Relaxed structures from a DFT study of C at the coincidence interface of Ir(111) with Ti(0001)

They can include metastable forms and reference structures, such as a clean host or a free molecule. Learned potentials proposed many of the starting structures, and made any amorphous part.

A slab (CIr96Ti52, net moment 12.6 μB), relaxed in r2SCAN with the first 29 atoms held:
149
Lattice="10.8748 0 0 -5.4374 9.4178 0 0 0 33.02" pbc="T T F"
Ti -0.003 6.283 13.247
Ti 9.043 0.296 13.292
Ti 1.164 1.442 13.292
Ti 4.13 2.063 13.284
Ti 7.022 2.554 13.284
Ti -1.007 3.311 13.296
Ti 2.098 4.223 13.311
Ti 5.151 4.813 13.284
Ti -2.836 5.494 13.311
Ti 3.072 6.899 13.296
Ti 6.096 7.692 13.292
Ti -2.074 8.638 13.296
Ti 0.731 9.131 13.311
Ir 4.12 0.722 15.404
Ir 6.867 0.849 15.409
Ir 2.732 3.05 15.409
Ir 5.435 3.143 15.382
Ir 0.083 3.153 15.443
Ir 8.189 3.216 15.404
Ir -1.328 5.503 15.405
Ir 1.335 5.525 15.405
Ir 3.995 5.492 15.404
Ir 6.705 5.531 15.409
Ir -2.756 7.773 15.443
Ir -0.016 7.82 15.405
Ir 2.665 7.922 15.443
Ir 1.378 0.697 15.53
Ir 9.582 0.853 15.53
Ir 5.344 7.88 15.53
Ti 4.761 6.82 6.337
C -4.57 8.218 6.293
Ti 10.584 0.441 6.497
Ti 5.705 1.393 6.516
Ti 1.084 2.916 6.543
Ti 6.681 4.296 6.521
Ti -1.108 4.888 6.483
Ti 1.792 5.819 6.49
Ti -3.059 6.894 6.535
Ti -0.374 8.005 6.488
Ti 2.444 8.707 6.506
Ti 2.467 0.25 6.588
Ti 8.483 2.186 6.73
Ti 3.802 3.727 6.7
Ti 6.03 7.934 8.508
Ti 4.049 1.828 8.645
Ti 0.012 6.293 8.591
Ti 2.998 7.013 8.627
Ti -0.753 3.284 8.661
Ti 2.029 4.202 8.744
Ti 5.137 5.075 8.654
Ti -2.83 5.315 8.719
Ti -1.971 8.386 8.744
Ti 0.867 9.16 8.685
Ti 9.116 0.392 8.789
Ti 1.215 1.298 8.779
Ti 6.816 2.681 8.758
Ti 2.871 0.734 11.039
Ti 8.759 2.169 10.995
Ti 0.834 2.975 11.042
Ti 3.801 3.665 10.982
Ti -1.185 5.034 10.995
Ti 1.702 5.864 11.006
Ti 4.645 6.614 11.005
Ti -3.313 7.176 10.966
Ti -0.443 7.939 11.016
Ti 2.419 8.647 11.041
Ti 5.758 1.379 11.056
Ti 6.716 4.337 11.075
Ti -5.431 9.414 11.059
Ir 5.451 0.018 17.704
Ir 8.162 0.047 17.728
Ir 1.39 2.331 17.728
Ir 4.093 2.348 17.707
Ir -1.349 2.399 17.728
Ir 6.795 2.38 17.707
Ir 0.018 4.713 17.701
Ir 2.721 4.694 17.703
Ir 5.417 4.704 17.708
Ir 8.135 4.721 17.704
Ir -1.373 7.051 17.701
Ir 1.348 7.087 17.701
Ir 4.036 7.059 17.729
Ir 6.755 7.054 17.727
Ir -2.692 9.392 17.729
Ir -0.001 0.005 17.76
Ir 0.004 1.578 19.936
Ir 2.731 1.56 19.926
Ir 5.446 1.573 19.92
Ir 8.162 1.592 19.927
Ir -1.358 3.944 19.923
Ir 1.359 3.922 19.924
Ir 4.072 3.922 19.92
Ir 6.793 3.937 19.921
Ir -2.725 6.287 19.924
Ir -0.001 6.284 19.921
Ir 2.704 6.277 19.923
Ir 5.418 6.28 19.927
Ir -4.076 8.632 19.936
Ir -1.347 8.629 19.923
Ir 1.365 8.641 19.924
Ir 4.072 8.64 19.936
Ir 4.08 0.79 22.147
Ir 6.796 0.789 22.147
Ir 2.718 3.143 22.148
Ir 5.436 3.144 22.141
Ir 8.153 3.146 22.147
Ir 4.076 5.496 22.147
Ir 6.796 5.499 22.148
Ir 1.361 0.789 22.152
Ir 9.513 0.792 22.152
Ir -0.001 3.147 22.151
Ir -1.36 5.499 22.151
Ir 1.358 5.499 22.151
Ir -2.716 7.851 22.152
Ir -0.001 7.852 22.151
Ir 2.715 7.851 22.152
Ir 5.435 7.85 22.152
Ir -0.001 0.005 24.358
Ir 2.72 0.004 24.358
Ir 5.439 0.005 24.359
Ir 8.155 0.006 24.359
Ir -1.361 2.362 24.358
Ir 1.359 2.359 24.359
Ir 4.079 2.358 24.357
Ir 6.796 2.361 24.357
Ir -2.721 4.715 24.359
Ir -0.001 4.714 24.361
Ir 2.717 4.712 24.359
Ir 5.435 4.713 24.357
Ir -4.08 7.068 24.359
Ir -1.359 7.068 24.361
Ir 1.358 7.067 24.361
Ir 4.075 7.067 24.358
Ir 0 1.574 26.53
Ir 2.719 1.574 26.529
Ir 5.44 1.575 26.529
Ir 8.157 1.574 26.529
Ir -1.361 3.93 26.531
Ir 1.357 3.927 26.531
Ir 4.078 3.927 26.529
Ir 6.796 3.93 26.529
Ir -2.719 6.286 26.532
Ir 0 6.284 26.532
Ir 2.719 6.281 26.531
Ir 5.437 6.284 26.529
Ir -4.078 8.638 26.529
Ir -1.358 8.639 26.531
Ir 1.362 8.637 26.532
Ir 4.078 8.637 26.53

A slab (Ir96Ti52, net moment 14.1 μB), relaxed in r2SCAN with the first 29 atoms held:
148
Lattice="10.8748 0 0 -5.4374 9.4178 0 0 0 33.02" pbc="T T F"
Ti -0.003 6.283 13.247
Ti 9.043 0.296 13.292
Ti 1.164 1.442 13.292
Ti 4.13 2.063 13.284
Ti 7.022 2.554 13.284
Ti -1.007 3.311 13.296
Ti 2.098 4.223 13.311
Ti 5.151 4.813 13.284
Ti -2.836 5.494 13.311
Ti 3.072 6.899 13.296
Ti 6.096 7.692 13.292
Ti -2.074 8.638 13.296
Ti 0.731 9.131 13.311
Ir 4.12 0.722 15.404
Ir 6.867 0.849 15.409
Ir 2.732 3.05 15.409
Ir 5.435 3.143 15.382
Ir 0.083 3.153 15.443
Ir 8.189 3.216 15.404
Ir -1.328 5.503 15.405
Ir 1.335 5.525 15.405
Ir 3.995 5.492 15.404
Ir 6.705 5.531 15.409
Ir -2.756 7.773 15.443
Ir -0.016 7.82 15.405
Ir 2.665 7.922 15.443
Ir 1.378 0.697 15.53
Ir 9.582 0.853 15.53
Ir 5.344 7.88 15.53
Ti 10.87 0.007 6.512
Ti 2.899 0.748 6.53
Ti 5.836 1.453 6.532
Ti 8.772 2.148 6.531
Ti 0.825 2.904 6.496
Ti 3.765 3.643 6.53
Ti 6.69 4.338 6.532
Ti -1.266 5.068 6.502
Ti 1.671 5.805 6.503
Ti 4.624 6.533 6.534
Ti -3.345 7.257 6.495
Ti -0.431 7.979 6.497
Ti 2.511 8.691 6.492
Ti -0.008 6.285 8.648
Ti 9.202 0.443 8.679
Ti 1.211 1.232 8.681
Ti 4.166 1.939 8.684
Ti 7.11 2.651 8.686
Ti -0.852 3.385 8.659
Ti 2.063 4.103 8.657
Ti 5.021 4.84 8.688
Ti -2.931 5.584 8.657
Ti 2.929 7.001 8.659
Ti 5.891 7.762 8.679
Ti -2.085 8.469 8.659
Ti 0.856 9.161 8.654
Ti 2.871 0.748 11.038
Ti 5.811 1.421 11.047
Ti 8.791 2.124 11.038
Ti 0.835 2.98 11.012
Ti 3.754 3.675 11.047
Ti 6.739 4.332 11.047
Ti -1.243 5.042 10.996
Ti 1.695 5.832 10.995
Ti 4.641 6.56 11.036
Ti -3.286 7.21 11.012
Ti -0.458 7.981 10.996
Ti 2.442 8.668 11.014
Ti 10.869 0.005 11.075
Ir 5.451 0.018 17.704
Ir 8.162 0.047 17.727
Ir 1.389 2.331 17.727
Ir 4.093 2.348 17.708
Ir -1.35 2.399 17.728
Ir 6.795 2.38 17.708
Ir 0.018 4.713 17.701
Ir 2.72 4.694 17.704
Ir 5.417 4.704 17.708
Ir 8.135 4.721 17.704
Ir -1.373 7.051 17.701
Ir 1.348 7.086 17.701
Ir 4.036 7.059 17.729
Ir 6.754 7.054 17.727
Ir -2.692 9.392 17.729
Ir -0.002 0.004 17.759
Ir 0.003 1.578 19.935
Ir 2.73 1.56 19.926
Ir 5.445 1.572 19.92
Ir 8.161 1.592 19.927
Ir -1.359 3.944 19.923
Ir 1.359 3.922 19.923
Ir 4.071 3.922 19.92
Ir 6.793 3.937 19.921
Ir -2.726 6.287 19.924
Ir -0.001 6.283 19.921
Ir 2.703 6.277 19.923
Ir 5.418 6.28 19.927
Ir -4.077 8.632 19.935
Ir -1.347 8.629 19.923
Ir 1.365 8.641 19.923
Ir 4.072 8.639 19.936
Ir 4.08 0.789 22.147
Ir 6.796 0.789 22.147
Ir 2.717 3.143 22.147
Ir 5.436 3.143 22.141
Ir 8.153 3.146 22.147
Ir 4.076 5.496 22.147
Ir 6.795 5.498 22.147
Ir 1.361 0.789 22.151
Ir 9.513 0.791 22.152
Ir -0.001 3.147 22.151
Ir -1.36 5.498 22.151
Ir 1.357 5.498 22.151
Ir 5.435 7.85 22.152
Ir -2.716 7.85 22.151
Ir -0.001 7.852 22.151
Ir 2.714 7.85 22.151
Ir -0.001 0.005 24.358
Ir 2.72 0.003 24.358
Ir 5.438 0.004 24.359
Ir 8.155 0.005 24.358
Ir -1.361 2.361 24.358
Ir 1.359 2.358 24.359
Ir 4.078 2.358 24.357
Ir 6.795 2.361 24.357
Ir -2.721 4.715 24.359
Ir -0.002 4.714 24.361
Ir 2.717 4.711 24.359
Ir 5.434 4.712 24.357
Ir -4.08 7.067 24.359
Ir -1.359 7.067 24.361
Ir 1.358 7.067 24.361
Ir 4.075 7.067 24.358
Ir 0 1.574 26.529
Ir 2.718 1.573 26.529
Ir 5.439 1.574 26.529
Ir 8.157 1.574 26.529
Ir -1.362 3.929 26.53
Ir 1.357 3.927 26.531
Ir 4.077 3.926 26.529
Ir 6.795 3.93 26.529
Ir -2.719 6.286 26.531
Ir -0.001 6.283 26.532
Ir 2.719 6.281 26.531
Ir 5.436 6.283 26.529
Ir -4.078 8.638 26.529
Ir -1.358 8.639 26.531
Ir 1.362 8.636 26.531
Ir 4.078 8.637 26.529
